Relaxed structures from a DFT study of an adatom of Au on free-standing monolayer GaSe

They can include metastable forms and reference structures, such as a clean host or a free molecule. Learned potentials proposed many of the starting structures, and made any amorphous part.

A slab (AuGa72Se72, charge +2, net moment 1 μB), relaxed in r2SCAN+rVV10:
145
Lattice="22.5035 0 0 -11.2517 19.4886 0 0 0 21" pbc="T T F"
Se 0.016 2.174 7.325
Se 18.746 2.189 7.331
Se -1.874 5.432 7.34
Se -9.359 18.397 7.34
Se 5.592 18.386 7.298
Se 9.394 18.387 7.332
Se 3.752 2.163 7.36
Se 7.501 2.16 7.364
Se 11.255 2.163 7.363
Se 14.997 2.169 7.369
Se 1.875 5.415 7.36
Se 5.619 5.409 7.393
Se 9.381 5.408 7.406
Se 13.132 5.413 7.377
Se 16.871 5.419 7.372
Se -3.755 8.657 7.377
Se 0.005 8.661 7.36
Se 3.746 8.664 7.365
Se 7.499 8.667 7.407
Se 11.259 8.665 7.387
Se 14.999 8.659 7.362
Se -5.636 11.903 7.394
Se -1.871 11.904 7.406
Se 1.883 11.906 7.364
Se 5.626 11.913 7.364
Se 9.379 11.914 7.378
Se 13.124 11.908 7.362
Se 11.254 15.149 7.372
Se -7.507 15.156 7.377
Se -3.753 15.163 7.406
Se 0.005 15.16 7.387
Se 3.751 15.151 7.358
Se 7.503 15.151 7.37
Se -5.623 18.41 7.36
Se -1.874 18.414 7.364
Se 1.87 18.409 7.358
Ga 7.478 19.475 8.388
Ga 0.02 0.006 8.461
Ga 3.754 0 8.52
Ga 7.501 -0.002 8.53
Ga 11.254 0.002 8.529
Ga 5.627 3.232 8.527
Ga 9.377 3.224 8.53
Ga 13.118 3.248 8.533
Ga -1.86 3.261 8.46
Ga 1.882 3.252 8.514
Ga 16.874 3.252 8.505
Ga -3.749 6.49 8.525
Ga 0.002 6.499 8.52
Ga 3.738 6.504 8.527
Ga 7.496 6.492 8.527
Ga 11.266 6.499 8.533
Ga 14.999 6.505 8.538
Ga -1.869 9.721 8.528
Ga 1.874 9.745 8.53
Ga 16.869 9.728 8.534
Ga 5.606 9.756 8.53
Ga 9.387 9.754 8.533
Ga 13.139 9.751 8.536
Ga -3.758 12.987 8.526
Ga 0.021 12.99 8.526
Ga 3.753 12.992 8.529
Ga 7.497 12.984 8.533
Ga 11.259 12.984 8.538
Ga 14.985 12.992 8.534
Ga -9.38 16.245 8.525
Ga 1.891 16.249 8.522
Ga 5.621 16.241 8.506
Ga 9.379 16.235 8.506
Ga -5.642 16.256 8.528
Ga -1.866 16.259 8.526
Ga 3.749 19.483 8.506
Ga 7.432 19.449 10.803
Ga 0.075 0.03 10.89
Ga 14.994 0 10.941
Ga -1.812 3.296 10.89
Ga 5.622 16.233 10.942
Ga 3.76 0.002 10.954
Ga 7.502 -0.002 10.962
Ga 11.254 0.002 10.961
Ga 5.629 3.233 10.961
Ga 9.373 3.224 10.965
Ga 1.904 3.264 10.953
Ga 13.102 3.251 10.967
Ga 16.765 3.316 10.952
Ga 0.007 6.503 10.954
Ga 3.739 6.505 10.961
Ga 7.495 6.491 10.969
Ga 11.263 6.5 10.97
Ga 14.989 6.516 10.971
Ga 18.753 6.49 10.957
Ga -1.869 9.721 10.963
Ga 1.874 9.745 10.962
Ga 16.87 9.729 10.968
Ga 5.604 9.752 10.965
Ga 9.386 9.751 10.97
Ga 13.139 9.75 10.968
Ga -3.757 12.988 10.969
Ga 0.022 12.991 10.964
Ga 3.753 12.993 10.961
Ga 7.492 12.969 10.967
Ga 11.263 12.97 10.971
Ga 14.985 12.992 10.968
Ga 9.38 16.108 10.953
Ga 1.892 16.249 10.955
Ga 13.122 16.243 10.957
Ga -5.642 16.257 10.963
Ga -1.865 16.259 10.964
Se 18.772 2.154 11.975
Se 9.377 18.427 11.975
Se -0.007 2.161 12.094
Se 3.75 2.162 12.124
Se 7.498 2.159 12.13
Se 11.247 2.16 12.136
Se 14.982 2.158 12.13
Se -1.87 5.405 12.117
Se 1.872 5.414 12.124
Se 5.617 5.407 12.1
Se 9.377 5.406 12.093
Se 13.127 5.412 12.131
Se 16.869 5.432 12.143
Se -3.75 8.651 12.119
Se 0.005 8.656 12.129
Se 3.744 8.661 12.13
Se 7.496 8.665 12.092
Se 11.258 8.664 12.119
Se 14.999 8.665 12.147
Se -5.632 11.905 12.108
Se -1.869 11.904 12.088
Se 1.883 11.908 12.129
Se 5.619 11.907 12.135
Se 9.376 11.91 12.131
Se 13.129 11.904 12.148
Se 7.485 15.143 12.13
Se 11.264 15.14 12.143
Se -7.51 15.163 12.119
Se -3.752 15.165 12.087
Se 0.01 15.163 12.101
Se 3.76 15.163 12.12
Se -9.38 18.414 12.117
Se -5.628 18.412 12.129
Se -1.872 18.413 12.128
Se 1.885 18.411 12.12
Se 5.645 18.416 12.095
Au 19.964 0.697 13.702

A slab (AuGa72Se72, charge +1), relaxed in r2SCAN+rVV10:
145
Lattice="22.5035 0 0 -11.2517 19.4886 0 0 0 21" pbc="T T F"
Se -1.876 5.444 7.347
Se 9.376 18.385 7.349
Se 0.018 2.174 7.358
Se 3.757 2.168 7.406
Se 7.502 2.167 7.401
Se 11.248 2.167 7.401
Se 14.992 2.167 7.4
Se 18.733 2.174 7.353
Se 1.882 5.417 7.404
Se 5.629 5.414 7.404
Se 9.375 5.414 7.403
Se 13.122 5.414 7.403
Se 16.869 5.419 7.397
Se -3.755 8.668 7.39
Se 0.003 8.666 7.391
Se 3.753 8.661 7.398
Se 7.501 8.659 7.402
Se 11.249 8.659 7.401
Se 14.998 8.662 7.397
Se -5.627 11.909 7.394
Se -1.876 11.912 7.391
Se 1.875 11.908 7.395
Se 5.625 11.905 7.399
Se 9.375 11.904 7.401
Se 13.125 11.906 7.398
Se 7.497 15.147 7.398
Se 11.253 15.147 7.398
Se -7.498 15.151 7.392
Se -3.75 15.158 7.393
Se -0.002 15.158 7.393
Se 3.745 15.15 7.393
Se -9.349 18.389 7.351
Se -5.621 18.406 7.396
Se -1.877 18.407 7.398
Se 1.867 18.406 7.396
Se 5.595 18.388 7.353
Ga 7.48 19.476 8.45
Ga -1.878 3.272 8.454
Ga 1.881 3.252 8.541
Ga 16.867 3.253 8.535
Ga -3.752 6.507 8.539
Ga -0.002 6.506 8.541
Ga -1.876 9.75 8.55
Ga -9.368 16.233 8.541
Ga 5.615 16.233 8.544
Ga 9.375 16.231 8.528
Ga -11.233 19.473 8.454
Ga -7.494 19.482 8.546
Ga 3.74 19.484 8.547
Ga 7.505 0.002 8.561
Ga 11.245 0.002 8.561
Ga 5.639 3.254 8.566
Ga 9.375 3.251 8.565
Ga 13.112 3.254 8.565
Ga 3.763 6.505 8.564
Ga 7.505 6.498 8.567
Ga 11.246 6.498 8.566
Ga 14.989 6.504 8.561
Ga 1.878 9.747 8.557
Ga 5.628 9.741 8.563
Ga 9.376 9.738 8.565
Ga 13.123 9.741 8.562
Ga 16.872 9.747 8.556
Ga -3.751 12.993 8.554
Ga -0.001 12.992 8.555
Ga 3.748 12.985 8.558
Ga 7.499 12.976 8.562
Ga 11.252 12.976 8.561
Ga 15.003 12.986 8.557
Ga -5.622 16.237 8.553
Ga -1.876 16.24 8.557
Ga 1.87 16.237 8.554
Ga -1.878 3.31 10.875
Ga -11.196 19.457 10.876
Ga 7.446 19.454 10.873
Ga 7.504 0.001 10.994
Ga 11.246 0.001 10.994
Ga 14.992 0 10.98
Ga 1.961 3.299 10.988
Ga 5.648 3.256 10.998
Ga 9.376 3.251 10.998
Ga 13.105 3.255 10.997
Ga 16.791 3.298 10.982
Ga -3.757 6.507 10.973
Ga 0.002 6.508 10.975
Ga 3.769 6.512 10.996
Ga 7.506 6.498 11
Ga 11.245 6.498 10.999
Ga 14.983 6.511 10.994
Ga 1.878 9.747 10.99
Ga 5.628 9.742 10.996
Ga 9.376 9.737 10.998
Ga 13.123 9.742 10.995
Ga 16.873 9.747 10.988
Ga -1.877 9.75 10.982
Ga -3.751 12.993 10.987
Ga -0.001 12.993 10.987
Ga 3.748 12.987 10.991
Ga 7.496 12.968 10.994
Ga 11.255 12.967 10.994
Ga 15.003 12.987 10.989
Ga 9.376 16.135 10.974
Ga -9.37 16.229 10.975
Ga -5.623 16.237 10.985
Ga -1.876 16.24 10.989
Ga 1.872 16.238 10.986
Ga 5.618 16.231 10.977
Ga -7.492 19.486 10.98
Se -0.034 2.147 12.044
Se 18.78 2.148 12.039
Se 9.376 18.437 12.038
Se -1.877 5.401 12.128
Se -3.749 8.658 12.143
Se -0.004 8.658 12.145
Se -1.876 11.909 12.148
Se -7.505 15.159 12.146
Se -3.752 15.158 12.15
Se 0.001 15.158 12.15
Se 3.753 15.159 12.147
Se -9.39 18.41 12.132
Se -5.632 18.405 12.148
Se 1.879 18.406 12.148
Se 5.638 18.412 12.131
Se 3.764 2.16 12.16
Se 7.505 2.163 12.163
Se 11.246 2.163 12.162
Se 14.988 2.162 12.158
Se 1.876 5.431 12.158
Se 5.627 5.415 12.163
Se 9.376 5.413 12.163
Se 13.123 5.415 12.161
Se 16.874 5.43 12.155
Se 3.75 8.667 12.16
Se 7.5 8.661 12.162
Se 11.251 8.661 12.161
Se 15.001 8.667 12.158
Se -5.625 11.91 12.151
Se 1.872 11.909 12.152
Se 5.621 11.906 12.159
Se 9.376 11.905 12.16
Se 13.13 11.906 12.159
Se 7.491 15.147 12.154
Se 11.261 15.147 12.154
Se -1.877 18.403 12.155
Au 20.635 1.069 13.653

A slab (AuGa72Se72, charge +1), relaxed in r2SCAN+rVV10:
145
Lattice="22.5035 0 0 -11.2517 19.4886 0 0 0 21" pbc="T T F"
Se 0.025 2.16 7.35
Se 18.727 2.16 7.35
Se -1.876 5.454 7.317
Se 9.376 18.384 7.342
Se 3.763 2.165 7.391
Se 7.504 2.165 7.387
Se 11.248 2.165 7.387
Se 14.989 2.165 7.391
Se 1.884 5.419 7.389
Se 5.631 5.415 7.388
Se 9.376 5.414 7.387
Se 13.122 5.415 7.388
Se 16.868 5.419 7.388
Se -3.755 8.67 7.379
Se 0.004 8.67 7.379
Se 3.754 8.663 7.384
Se 7.502 8.662 7.386
Se 11.25 8.662 7.385
Se 14.999 8.663 7.384
Se -5.626 11.909 7.384
Se -1.876 11.912 7.382
Se 1.875 11.909 7.384
Se 5.625 11.908 7.384
Se 9.376 11.907 7.384
Se 13.127 11.908 7.384
Se 7.498 15.15 7.382
Se 11.254 15.149 7.382
Se -7.497 15.151 7.382
Se -3.749 15.157 7.384
Se -0.002 15.157 7.384
Se 3.745 15.151 7.382
Se -9.355 18.391 7.356
Se -5.62 18.404 7.385
Se -1.876 18.406 7.387
Se 1.869 18.404 7.386
Se 5.604 18.391 7.357
Ga -1.876 3.276 8.404
Ga 7.506 0 8.549
Ga 11.247 0 8.549
Ga 1.887 3.25 8.518
Ga 9.376 3.252 8.549
Ga 16.865 3.25 8.518
Ga -3.75 6.507 8.522
Ga -0.001 6.507 8.522
Ga 3.767 6.507 8.548
Ga 7.507 6.501 8.549
Ga 11.246 6.501 8.549
Ga 14.986 6.507 8.548
Ga 1.881 9.748 8.545
Ga 5.63 9.745 8.547
Ga 9.376 9.743 8.548
Ga 13.122 9.745 8.547
Ga 16.871 9.748 8.545
Ga -1.876 9.751 8.539
Ga -3.751 12.992 8.545
Ga 0 12.992 8.545
Ga 3.75 12.987 8.546
Ga 7.501 12.982 8.545
Ga 11.252 12.982 8.545
Ga 15.002 12.987 8.546
Ga -9.37 16.228 8.536
Ga -5.622 16.235 8.544
Ga -1.876 16.239 8.547
Ga 1.871 16.235 8.545
Ga 5.619 16.228 8.536
Ga 9.376 16.224 8.53
Ga -7.493 19.481 8.538
Ga 3.742 19.481 8.538
Ga 7.492 19.463 8.471
Ga 11.261 19.462 8.47
Ga 5.643 3.255 8.551
Ga 13.11 3.255 8.551
Ga -1.876 3.33 10.818
Ga 7.482 19.407 10.898
Ga 11.27 19.406 10.897
Ga 7.505 0 10.981
Ga 11.247 0 10.981
Ga 2 3.315 10.964
Ga 5.657 3.258 10.983
Ga 9.376 3.253 10.981
Ga 13.095 3.258 10.983
Ga 16.752 3.314 10.964
Ga -3.756 6.509 10.957
Ga 0.005 6.509 10.957
Ga 3.778 6.52 10.98
Ga 7.509 6.504 10.982
Ga 11.244 6.504 10.981
Ga 14.975 6.52 10.98
Ga -1.876 9.749 10.971
Ga 1.88 9.748 10.977
Ga 5.632 9.749 10.98
Ga 9.376 9.744 10.98
Ga 13.12 9.749 10.98
Ga 16.872 9.748 10.977
Ga -3.751 12.991 10.977
Ga -0.001 12.991 10.978
Ga 3.75 12.986 10.979
Ga 7.501 12.98 10.978
Ga 11.252 12.98 10.977
Ga 15.003 12.986 10.978
Ga -5.623 16.235 10.976
Ga -1.876 16.238 10.979
Ga 1.872 16.235 10.976
Ga 5.618 16.222 10.969
Ga 9.376 16.197 10.969
Ga 13.135 16.222 10.969
Ga -7.492 19.484 10.97
Ga 3.741 19.484 10.97
Se -0.013 2.152 11.978
Se 18.765 2.153 11.979
Se 3.777 2.162 12.15
Se 7.51 2.163 12.149
Se 11.243 2.163 12.149
Se -1.876 5.393 12.108
Se 1.883 5.437 12.14
Se 5.633 5.419 12.147
Se 9.376 5.415 12.146
Se 13.119 5.419 12.147
Se 16.87 5.436 12.14
Se -3.749 8.655 12.131
Se -0.002 8.655 12.131
Se 3.755 8.671 12.146
Se 7.503 8.665 12.144
Se 11.25 8.665 12.144
Se 14.998 8.671 12.146
Se -5.624 11.908 12.141
Se -1.876 11.906 12.139
Se 1.873 11.908 12.141
Se 5.626 11.911 12.143
Se 9.376 11.909 12.143
Se 13.127 11.911 12.143
Se -7.5 15.155 12.139
Se -3.751 15.156 12.141
Se 0 15.156 12.141
Se 3.749 15.155 12.139
Se 7.497 15.154 12.137
Se 11.255 15.154 12.137
Se -9.382 18.403 12.126
Se -5.628 18.405 12.138
Se -1.876 18.403 12.143
Se 1.878 18.405 12.138
Se 5.631 18.403 12.126
Se 9.376 18.419 12.099
Se 14.976 2.162 12.15
Au 20.629 1.775 13.683

A slab (AuGa72Se72, charge +1), relaxed in r2SCAN+rVV10:
145
Lattice="22.5035 0 0 -11.2517 19.4886 0 0 0 21" pbc="T T F"
Se 0 2.213 7.349
Se 9.336 18.383 7.35
Se 3.764 2.174 7.407
Se 7.508 2.167 7.418
Se 11.252 2.166 7.417
Se 14.996 2.167 7.415
Se 18.74 2.173 7.406
Se -1.88 5.431 7.412
Se 1.881 5.43 7.413
Se 5.63 5.419 7.418
Se 9.378 5.415 7.417
Se 13.125 5.415 7.416
Se 16.873 5.419 7.416
Se -3.751 8.666 7.42
Se 0.001 8.667 7.421
Se 3.752 8.666 7.421
Se 7.501 8.662 7.419
Se 11.252 8.66 7.417
Se 15.003 8.662 7.418
Se -5.622 11.907 7.42
Se -1.874 11.91 7.422
Se 1.875 11.91 7.423
Se 5.623 11.907 7.421
Se 9.374 11.904 7.418
Se 13.129 11.904 7.418
Se -7.488 15.145 7.412
Se 7.49 15.146 7.414
Se 11.251 15.143 7.406
Se -3.746 15.156 7.422
Se 0.001 15.157 7.422
Se 3.747 15.155 7.421
Se -9.336 18.383 7.355
Se -5.608 18.402 7.412
Se -1.871 18.405 7.42
Se 1.872 18.405 7.419
Se 5.609 18.402 7.413
Ga -0.002 0.002 8.368
Ga 3.769 0.002 8.536
Ga 18.738 0.002 8.537
Ga -1.884 3.262 8.537
Ga 1.883 3.261 8.538
Ga -9.369 16.224 8.535
Ga 9.37 16.228 8.538
Ga 7.517 0.005 8.58
Ga 11.253 0.004 8.582
Ga 14.988 0.005 8.579
Ga 5.645 3.26 8.576
Ga 9.384 3.254 8.58
Ga 13.121 3.254 8.579
Ga 16.859 3.26 8.573
Ga 0 6.507 8.575
Ga 3.762 6.507 8.581
Ga 7.509 6.5 8.581
Ga 11.252 6.497 8.58
Ga 14.995 6.5 8.579
Ga 18.742 6.507 8.579
Ga -1.877 9.748 8.583
Ga 1.877 9.748 8.584
Ga 5.629 9.743 8.584
Ga 9.378 9.736 8.581
Ga 13.126 9.736 8.58
Ga 16.875 9.743 8.582
Ga -3.748 12.989 8.584
Ga 0 12.993 8.585
Ga 3.749 12.99 8.584
Ga 7.498 12.978 8.581
Ga 11.251 12.971 8.575
Ga 15.006 12.977 8.579
Ga -5.616 16.236 8.575
Ga -1.87 16.241 8.583
Ga 1.872 16.241 8.583
Ga 5.617 16.236 8.576
Ga 22.496 0.004 10.771
Ga 3.833 0.044 10.973
Ga 7.523 0.007 11.012
Ga 11.253 0.004 11.014
Ga 14.984 0.007 11.011
Ga 18.683 0.038 10.976
Ga 1.941 3.29 10.975
Ga 5.659 3.269 11.009
Ga 9.386 3.255 11.012
Ga 13.119 3.255 11.011
Ga 16.845 3.268 11.006
Ga 20.56 3.291 10.975
Ga 0 6.504 11.006
Ga 3.765 6.51 11.013
Ga 7.511 6.502 11.013
Ga 11.252 6.497 11.012
Ga 14.993 6.501 11.011
Ga 18.738 6.51 11.011
Ga -1.876 9.747 11.015
Ga 1.877 9.747 11.016
Ga 5.629 9.743 11.016
Ga 9.377 9.734 11.013
Ga 13.127 9.734 11.012
Ga 16.875 9.742 11.014
Ga -3.749 12.99 11.015
Ga 0 12.993 11.016
Ga 3.75 12.991 11.016
Ga 7.497 12.974 11.013
Ga 11.251 12.953 11.009
Ga 15.008 12.971 11.012
Ga 13.13 16.147 10.973
Ga -5.619 16.237 11.006
Ga -1.871 16.241 11.015
Ga 1.873 16.241 11.015
Ga 5.619 16.238 11.007
Ga 9.373 16.165 10.976
Se -0.001 2.144 12.041
Se -9.387 18.412 12.023
Se 9.395 18.418 12.044
Se 3.763 2.174 12.163
Se 7.51 2.169 12.176
Se 11.253 2.167 12.177
Se 14.995 2.169 12.175
Se 18.74 2.173 12.161
Se -1.88 5.417 12.168
Se 1.88 5.416 12.169
Se 5.632 5.42 12.178
Se 9.379 5.415 12.177
Se 13.125 5.415 12.175
Se 16.872 5.419 12.175
Se -3.751 8.664 12.179
Se 0 8.658 12.175
Se 3.752 8.664 12.18
Se 7.503 8.661 12.179
Se 11.252 8.659 12.177
Se 15.002 8.661 12.177
Se -5.623 11.906 12.179
Se -1.875 11.91 12.179
Se 1.876 11.91 12.179
Se 5.625 11.908 12.18
Se 9.375 11.902 12.178
Se 13.129 11.902 12.176
Se 11.251 15.143 12.163
Se -7.5 15.15 12.17
Se -3.753 15.16 12.175
Se 0.001 15.158 12.178
Se 3.754 15.16 12.176
Se 7.502 15.154 12.169
Se -5.618 18.41 12.17
Se -1.871 18.406 12.179
Se 1.874 18.406 12.178
Se 5.621 18.41 12.168
Au -11.189 19.459 13.651

A slab (AuGa72Se72, net moment 1 μB), relaxed in r2SCAN+rVV10:
145
Lattice="22.5035 0 0 -11.2517 19.4886 0 0 0 21" pbc="T T F"
Se 0.001 2.166 7.187
Se 3.75 2.173 7.177
Se 7.501 2.165 7.182
Se 11.252 2.166 7.18
Se 15.004 2.165 7.182
Se 18.755 2.172 7.178
Se -1.874 5.414 7.187
Se 1.875 5.414 7.187
Se 5.626 5.415 7.182
Se 9.377 5.414 7.18
Se 13.128 5.414 7.18
Se 16.878 5.415 7.182
Se -3.749 8.662 7.185
Se 0.001 8.662 7.185
Se 3.75 8.663 7.185
Se 7.5 8.662 7.181
Se 11.252 8.663 7.181
Se 15.004 8.662 7.181
Se -5.625 11.911 7.186
Se -1.875 11.91 7.185
Se 1.875 11.91 7.186
Se 5.626 11.911 7.187
Se 9.37 11.908 7.177
Se 13.134 11.908 7.177
Se -7.499 15.158 7.184
Se -3.75 15.158 7.186
Se 0.001 15.158 7.185
Se 3.751 15.157 7.186
Se 7.501 15.158 7.185
Se 11.251 15.156 7.193
Se -9.374 18.409 7.192
Se -5.62 18.402 7.176
Se -1.874 18.406 7.182
Se 1.875 18.406 7.182
Se 5.621 18.403 7.177
Se 9.375 18.408 7.192
Ga 0 0.003 8.346
Ga 3.763 0.007 8.338
Ga 7.502 0 8.341
Ga 11.252 0.001 8.342
Ga 15.002 0 8.341
Ga 18.742 0.007 8.338
Ga -1.876 3.249 8.346
Ga 1.877 3.249 8.346
Ga 9.377 3.249 8.34
Ga 13.127 3.249 8.34
Ga 16.878 3.25 8.342
Ga 5.626 3.25 8.341
Ga -3.751 6.497 8.344
Ga 0 6.498 8.346
Ga 3.752 6.497 8.344
Ga 7.502 6.497 8.341
Ga 11.252 6.497 8.34
Ga 15.003 6.497 8.341
Ga -5.625 9.744 8.344
Ga -1.875 9.745 8.345
Ga 1.875 9.745 8.346
Ga 5.627 9.744 8.345
Ga 9.376 9.744 8.341
Ga 13.129 9.744 8.34
Ga -7.501 12.993 8.346
Ga -3.749 12.993 8.346
Ga 0 12.993 8.345
Ga 3.75 12.992 8.346
Ga 7.502 12.993 8.346
Ga 11.252 12.979 8.337
Ga -9.373 16.24 8.341
Ga -5.624 16.242 8.345
Ga -1.874 16.242 8.344
Ga 1.875 16.242 8.344
Ga 5.626 16.242 8.344
Ga 9.373 16.241 8.345
Ga -0.001 0.009 10.779
Ga 3.767 0.011 10.773
Ga 7.504 0 10.773
Ga 11.252 0.001 10.773
Ga 15.001 0 10.773
Ga 18.741 0.007 10.773
Ga -1.876 3.248 10.779
Ga 1.878 3.247 10.779
Ga 9.378 3.249 10.771
Ga 13.127 3.249 10.771
Ga 5.628 3.251 10.773
Ga 16.877 3.25 10.773
Ga -3.752 6.497 10.776
Ga 0 6.497 10.777
Ga 3.752 6.497 10.776
Ga 7.502 6.496 10.773
Ga 11.252 6.496 10.771
Ga 15.003 6.497 10.773
Ga -5.626 9.744 10.775
Ga -1.875 9.745 10.777
Ga 1.875 9.745 10.777
Ga 5.627 9.744 10.776
Ga 9.375 9.742 10.772
Ga 13.129 9.743 10.772
Ga -7.502 12.993 10.778
Ga -3.75 12.993 10.777
Ga 0 12.993 10.777
Ga 3.751 12.992 10.778
Ga 7.503 12.992 10.778
Ga 11.251 12.973 10.772
Ga -9.366 16.236 10.774
Ga -5.626 16.244 10.778
Ga -1.874 16.242 10.776
Ga 1.875 16.242 10.776
Ga 5.625 16.244 10.777
Ga 9.368 16.239 10.778
Se 0 2.167 11.944
Se 3.756 2.171 11.939
Se 7.503 2.167 11.931
Se 11.253 2.167 11.932
Se 15.002 2.166 11.931
Se 18.749 2.17 11.937
Se -1.876 5.414 11.936
Se 1.876 5.414 11.935
Se 5.628 5.415 11.934
Se 9.378 5.414 11.931
Se 13.127 5.414 11.931
Se 16.876 5.415 11.934
Se -3.75 8.662 11.936
Se 0 8.662 11.937
Se 3.751 8.662 11.936
Se 7.501 8.66 11.934
Se 11.252 8.661 11.931
Se 15.003 8.66 11.934
Se -5.626 11.91 11.935
Se -1.875 11.91 11.937
Se 1.876 11.91 11.937
Se 5.627 11.91 11.936
Se 9.375 11.903 11.937
Se 13.129 11.904 11.937
Se -7.501 15.158 11.943
Se -3.75 15.159 11.935
Se 0 15.159 11.936
Se 3.751 15.159 11.935
Se 7.501 15.158 11.942
Se 11.253 15.17 11.948
Se -9.384 18.4 11.947
Se -5.62 18.408 11.938
Se -1.873 18.407 11.934
Se 1.874 18.407 11.934
Se 5.621 18.408 11.937
Se 9.384 18.402 11.95
Au 11.299 17.279 13.824

A slab (AuGa72Se72, charge +1), relaxed in HSE06:
145
Lattice="22.6561 0 0 -11.328 19.6207 0 0 0 21" pbc="T T F"
Se 0.018 2.191 7.334
Se 18.861 2.191 7.334
Se -1.888 5.483 7.335
Se -9.41 18.513 7.332
Se 5.635 18.513 7.334
Se 9.439 18.509 7.335
Se 3.785 2.184 7.385
Se 7.555 2.182 7.382
Se 11.326 2.182 7.383
Se 15.096 2.184 7.385
Se 1.896 5.456 7.386
Se 5.668 5.453 7.385
Se 9.44 5.452 7.385
Se 13.212 5.452 7.386
Se 16.984 5.456 7.386
Se -3.78 8.728 7.378
Se 0.003 8.728 7.378
Se 3.779 8.722 7.383
Se 7.553 8.72 7.386
Se 11.327 8.719 7.386
Se 15.101 8.721 7.384
Se -5.665 11.99 7.382
Se -1.888 11.992 7.379
Se 1.889 11.99 7.382
Se 5.665 11.987 7.384
Se 9.44 11.985 7.386
Se 13.216 11.987 7.384
Se -7.547 15.253 7.377
Se -3.774 15.259 7.379
Se -0.002 15.259 7.379
Se 3.771 15.253 7.377
Se 7.551 15.251 7.387
Se 11.329 15.251 7.387
Se -5.655 18.529 7.376
Se -1.888 18.531 7.381
Se 1.88 18.53 7.377
Ga -1.889 3.293 8.429
Ga -11.306 19.609 8.425
Ga 7.53 19.61 8.428
Ga 7.558 0.002 8.535
Ga 11.323 0.002 8.536
Ga 1.894 3.274 8.513
Ga 5.678 3.277 8.539
Ga 9.44 3.274 8.539
Ga 13.203 3.277 8.539
Ga 16.985 3.274 8.515
Ga 3.79 6.549 8.539
Ga 7.557 6.543 8.541
Ga 11.324 6.542 8.541
Ga 15.091 6.548 8.54
Ga -3.777 6.551 8.52
Ga 0.001 6.551 8.52
Ga -1.888 9.816 8.532
Ga 1.892 9.813 8.537
Ga 5.668 9.808 8.54
Ga 9.44 9.804 8.542
Ga 13.213 9.808 8.54
Ga 16.988 9.813 8.537
Ga -3.776 13.08 8.535
Ga 0 13.08 8.535
Ga 3.775 13.074 8.537
Ga 7.551 13.064 8.541
Ga 11.329 13.064 8.541
Ga 15.105 13.074 8.537
Ga -9.43 16.344 8.519
Ga -5.659 16.347 8.53
Ga -1.888 16.35 8.534
Ga 1.883 16.347 8.531
Ga 5.654 16.344 8.52
Ga 9.44 16.343 8.513
Ga -7.541 19.616 8.518
Ga 3.765 19.616 8.519
Ga -1.891 3.333 10.875
Ga -11.27 19.589 10.87
Ga 7.495 19.593 10.873
Ga 7.557 0.001 10.992
Ga 11.323 0.001 10.992
Ga 15.09 -0.002 10.977
Ga 1.979 3.323 10.984
Ga 5.689 3.28 10.996
Ga 9.44 3.274 10.996
Ga 13.193 3.279 10.996
Ga 16.907 3.319 10.986
Ga 7.558 6.543 10.998
Ga 11.323 6.543 10.998
Ga -3.781 6.553 10.978
Ga 0.005 6.553 10.977
Ga 3.797 6.557 10.996
Ga 15.085 6.555 10.997
Ga -5.668 9.813 10.994
Ga -1.888 9.815 10.988
Ga 1.892 9.813 10.993
Ga 5.668 9.808 10.997
Ga 9.44 9.803 10.999
Ga 13.213 9.807 10.997
Ga -7.551 13.075 10.993
Ga -3.775 13.081 10.992
Ga -0.001 13.081 10.991
Ga 3.775 13.075 10.993
Ga 7.548 13.054 10.998
Ga 11.332 13.053 10.998
Ga 9.439 16.242 10.985
Ga -9.431 16.339 10.976
Ga -5.659 16.348 10.987
Ga -1.888 16.35 10.991
Ga 1.883 16.348 10.987
Ga 5.655 16.339 10.977
Ga -7.538 19.619 10.975
Se -0.033 2.161 12.034
Se 18.913 2.161 12.042
Se 9.44 18.569 12.032
Se 3.793 2.175 12.15
Se -1.888 5.438 12.122
Se -3.774 8.717 12.143
Se -0.001 8.717 12.143
Se -5.663 11.991 12.149
Se -1.888 11.99 12.147
Se 1.887 11.991 12.149
Se -7.554 15.263 12.142
Se -3.777 15.261 12.146
Se 0.001 15.261 12.146
Se 3.778 15.263 12.142
Se -9.45 18.536 12.12
Se -5.667 18.531 12.141
Se -1.888 18.529 12.148
Se 1.891 18.531 12.142
Se 5.674 18.536 12.12
Se 7.557 2.178 12.154
Se 11.323 2.178 12.154
Se 15.089 2.175 12.151
Se 9.44 5.45 12.155
Se 1.892 5.467 12.151
Se 5.669 5.452 12.156
Se 13.212 5.452 12.156
Se 16.989 5.465 12.151
Se 3.777 8.725 12.155
Se 7.552 8.72 12.155
Se 11.328 8.719 12.156
Se 15.103 8.725 12.156
Se 5.66 11.986 12.156
Se 9.44 11.984 12.157
Se 13.22 11.986 12.156
Se 7.539 15.248 12.152
Se 11.341 15.248 12.152
Au 20.791 1.067 13.668
